Relaxed crystal structures

Mg2ZrCu (P4/nmm), relaxed in r2SCAN:
{"group": "P4/nmm", "origin": 2, "cell": {"a": 3.201, "c": 15.303}, "sites": [["Zr", "2c", 0.25, 0.25, 0.0719], ["Cu", "2c", 0.25, 0.25, 0.8164], ["Mg", "2c", 0.25, 0.25, 0.2834], ["Mg", "2c", 0.25, 0.25, 0.5722]]}

Sc2ZrCo (Cmcm), relaxed in r2SCAN:
{"group": "Cmcm", "cell": {"a": 3.302, "b": 10.995, "c": 8.872}, "sites": [["Zr", "4c", 0, 0.4254, 0.25], ["Sc", "8f", 0, 0.1386, 0.0711], ["Co", "4c", 0, 0.7553, 0.25]]}

Sc3Co (Cmcm), no spin, relaxed in r2SCAN:
{"group": "Cmcm", "cell": {"a": 3.392, "b": 11.047, "c": 8.659}, "sites": [["Sc", "4c", 0, 0.4228, 0.25], ["Sc", "8f", 0, 0.1407, 0.0693], ["Co", "4c", 0, 0.7538, 0.25]]}

Sc2ZrCo (Pnma), relaxed in PBEsol:
{"group": "Pnma", "cell": {"a": 6.25, "b": 8.658, "c": 5.74}, "sites": [["Sc", "8d", 0.1781, 0.0634, 0.1763], ["Zr", "4c", 0.0349, 0.25, 0.6287], ["Co", "4c", 0.3894, 0.25, 0.4597]]}

ZrZnGe2 (P4/nmm), relaxed in r2SCAN:
{"group": "P4/nmm", "origin": 2, "cell": {"a": 3.813, "c": 9.471}, "sites": [["Zr", "2c", 0.25, 0.25, 0.2701], ["Zn", "2a", 0.75, 0.25, 0], ["Ge", "2b", 0.75, 0.25, 0.5], ["Ge", "2c", 0.25, 0.25, 0.8102]]}

ZrZn3 (Pm-3m), no spin, relaxed in r2SCAN:
{"group": "Pm-3m", "cell": {"a": 4.034}, "sites": [["Zr", "1a", 0, 0, 0], ["Zn", "3c", 0, 0.5, 0.5]]}

ZrCdZn2 (P4/mmm), no spin, relaxed in r2SCAN:
{"group": "P4/mmm", "cell": {"a": 4.364, "c": 3.774}, "sites": [["Zr", "1a", 0, 0, 0], ["Zn", "2e", 0, 0.5, 0.5], ["Cd", "1c", 0.5, 0.5, 0]]}
